Relaxed crystal structures

YCuSi (P63/mmc), relaxed in PBE:
{"group": "P6_3/mmc", "cell": {"a": 4.133, "c": 7.587}, "sites": [["Y", "2a", 0, 0, 0], ["Cu", "2c", "1/3", "2/3", 0.25], ["Si", "2d", "1/3", "2/3", 0.75]]}

YCu2Si2 (I4/mmm), relaxed in PBE:
{"group": "I4/mmm", "cell": {"a": 3.985, "c": 9.969}, "sites": [["Y", "2a", 0, 0, 0], ["Cu", "4d", 0, 0.5, 0.25], ["Si", "4e", 0, 0, 0.3819]]}

YNi2Si2 (I4/mmm), relaxed in PBE:
{"group": "I4/mmm", "cell": {"a": 3.975, "c": 9.527}, "sites": [["Y", "2a", 0, 0, 0], ["Ni", "4d", 0, 0.5, 0.25], ["Si", "4e", 0, 0, 0.3726]]}

Y3Cu4Si4 (Immm), relaxed in PBE:
{"group": "Immm", "cell": {"a": 13.723, "b": 6.557, "c": 4.141}, "sites": [["Y", "2d", 0.5, 0, 0.5], ["Y", "4e", 0.1298, 0, 0], ["Cu", "8n", 0.3316, 0.1902, 0], ["Si", "4f", 0.2164, 0.5, 0], ["Si", "4h", 0, 0.1844, 0.5]]}

YCuSi (P-62m), relaxed in PBE:
{"group": "P-62m", "cell": {"a": 6.765, "c": 4.115}, "sites": [["Y", "3g", 0.5764, 0, 0.5], ["Cu", "3f", 0.2399, 0, 0], ["Si", "2c", "1/3", "2/3", 0], ["Si", "1b", 0, 0, 0.5]]}

YCuAl (P-62m), relaxed in PBE:
{"group": "P-62m", "cell": {"a": 7.062, "c": 4.013}, "sites": [["Y", "3g", 0.5859, 0, 0.5], ["Al", "3f", 0.2354, 0, 0], ["Cu", "2c", "1/3", "2/3", 0], ["Cu", "1b", 0, 0, 0.5]]}

YCu2BeSi (I4mm), relaxed in PBE:
{"group": "I4mm", "cell": {"a": 3.974, "c": 9.491}, "sites": [["Y", "2a", 0, 0, 0], ["Cu", "4b", 0, 0.5, 0.2463], ["Si", "2a", 0, 0, 0.3848], ["Be", "2a", 0, 0, 0.622]]}

YCuBeSi2 (I-4m2), relaxed in PBE:
{"group": "I-4m2", "cell": {"a": 3.931, "c": 9.839}, "sites": [["Y", "2a", 0, 0, 0], ["Cu", "2c", 0, 0.5, 0.25], ["Be", "2d", 0, 0.5, 0.75], ["Si", "4e", 0, 0, 0.3801]]}

YCuZnSi2 (I-4m2), relaxed in PBE:
{"group": "I-4m2", "cell": {"a": 4.02, "c": 10.237}, "sites": [["Y", "2a", 0, 0, 0], ["Cu", "2c", 0, 0.5, 0.25], ["Zn", "2d", 0, 0.5, 0.75], ["Si", "4e", 0, 0, 0.386]]}

Y3Cu5Be2Si5 (Imm2), relaxed in PBE:
{"group": "Imm2", "cell": {"a": 3.945, "b": 11.768, "c": 9.904}, "sites": [["Y", "2a", 0, 0, 0], ["Y", "4d", 0, 0.3343, -0.0037], ["Be", "2b", 0, 0.5, 0.7524], ["Cu", "2b", 0, 0.5, 0.2468], ["Cu", "4d", 0, 0.1558, 0.2508], ["Cu", "4d", 0, 0.1632, 0.7469], ["Be", "2a", 0, 0, 0.3808], ["Si", "2a", 0, 0, 0.6042], ["Si", "4d", 0, 0.3301, 0.3794], ["Si", "4d", 0, 0.3352, 0.6196]]}

Y4Cu7Be2Si7 (P4mm), relaxed in PBE:
{"group": "P4mm", "cell": {"a": 3.957, "c": 19.75}, "sites": [["Y", "1a", 0, 0, 0], ["Si", "1b", 0.5, 0.5, 0.0571], ["Be", "2c", 0.5, 0, 0.117], ["Cu", "1a", 0, 0, 0.1744], ["Y", "1b", 0.5, 0.5, 0.2374], ["Si", "1a", 0, 0, 0.2926], ["Cu", "2c", 0.5, 0, 0.3627], ["Si", "1b", 0.5, 0.5, 0.4294], ["Y", "1a", 0, 0, 0.4892], ["Si", "1b", 0.5, 0.5, 0.5491], ["Cu", "2c", 0.5, 0, 0.6165], ["Si", "1a", 0, 0, 0.684], ["Y", "1b", 0.5, 0.5, 0.7436], ["Si", "1a", 0, 0, 0.803], ["Cu", "2c", 0.5, 0, 0.8705], ["Si", "1b", 0.5, 0.5, 0.9362]]}

Y4Cu7Be2Si7 (Pmm2), relaxed in PBE:
{"group": "Pmm2", "cell": {"a": 3.955, "b": 3.944, "c": 19.826}, "sites": [["Y", "1a", 0, 0, 0], ["Si", "1d", 0.5, 0.5, 0.0594], ["Be", "1c", 0.5, 0, 0.1218], ["Cu", "1b", 0, 0.5, 0.1224], ["Be", "1a", 0, 0, 0.1826], ["Y", "1d", 0.5, 0.5, 0.24], ["Si", "1a", 0, 0, 0.2951], ["Cu", "1c", 0.5, 0, 0.3655], ["Cu", "1b", 0, 0.5, 0.3654], ["Si", "1d", 0.5, 0.5, 0.4324], ["Y", "1a", 0, 0, 0.4917], ["Si", "1d", 0.5, 0.5, 0.5513], ["Cu", "1c", 0.5, 0, 0.6189], ["Cu", "1b", 0, 0.5, 0.6189], ["Si", "1a", 0, 0, 0.6866], ["Y", "1d", 0.5, 0.5, 0.7457], ["Si", "1a", 0, 0, 0.8051], ["Cu", "1c", 0.5, 0, 0.8725], ["Cu", "1b", 0, 0.5, 0.8725], ["Si", "1d", 0.5, 0.5, 0.9392]]}

Y4Cu7Be2Si7 (P1), relaxed in PBE:
{"group": "P1", "cell": {"a": 7.902, "b": 7.89, "c": 5.676, "alpha": 69.75, "beta": 69.86, "gamma": 90.06}, "sites": [["Y", "1a", 0, 0, 0], ["Y", "1a", 0.5012, 0.001, -0.003], ["Y", "1a", 0.0007, 0.5029, -0.0026], ["Y", "1a", 0.5023, 0.5029, -0.0035], ["Be", "1a", 0.1091, 0.8749, 0.5051], ["Cu", "1a", 0.6309, 0.8724, 0.5057], ["Cu", "1a", 0.1274, 0.3773, 0.4963], ["Cu", "1a", 0.6257, 0.38, 0.4954], ["Cu", "1a", 0.8778, 0.1105, 0.5077], ["Cu", "1a", 0.8754, 0.6371, 0.507], ["Cu", "1a", 0.377, 0.1272, 0.4952], ["Cu", "1a", 0.379, 0.6271, 0.4951], ["Be", "1a", 0.8088, 0.8085, 0.7702], ["Si", "1a", 0.3071, 0.8124, 0.7568], ["Si", "1a", 0.8111, 0.3112, 0.759], ["Si", "1a", 0.3101, 0.3096, 0.7633], ["Si", "1a", 0.1899, 0.1875, 0.2378], ["Si", "1a", 0.6946, 0.1899, 0.2375], ["Si", "1a", 0.189, 0.6959, 0.2383], ["Si", "1a", 0.6986, 0.698, 0.2195]]}

Y2Cu3Be4 (R-3m), relaxed in PBE:
{"group": "R-3m", "cell": {"a": 5.038, "c": 34.356}, "sites": [["Y", "6c", 0, 0, 0.0494], ["Y", "6c", 0, 0, 0.1494], ["Be", "3b", 0, 0, 0.5], ["Be", "6c", 0, 0, 0.2815], ["Be", "6c", 0, 0, 0.3834], ["Be", "9e", 0.5, 0, 0], ["Cu", "18h", 0.4987, 0.5013, 0.1052]]}

Y2MgCu2 (P4/mbm), relaxed in PBE:
{"group": "P4/mbm", "cell": {"a": 7.66, "c": 3.712}, "sites": [["Y", "4h", 0.1703, 0.6703, 0.5], ["Cu", "4g", 0.3778, 0.8778, 0], ["Mg", "2a", 0, 0, 0]]}
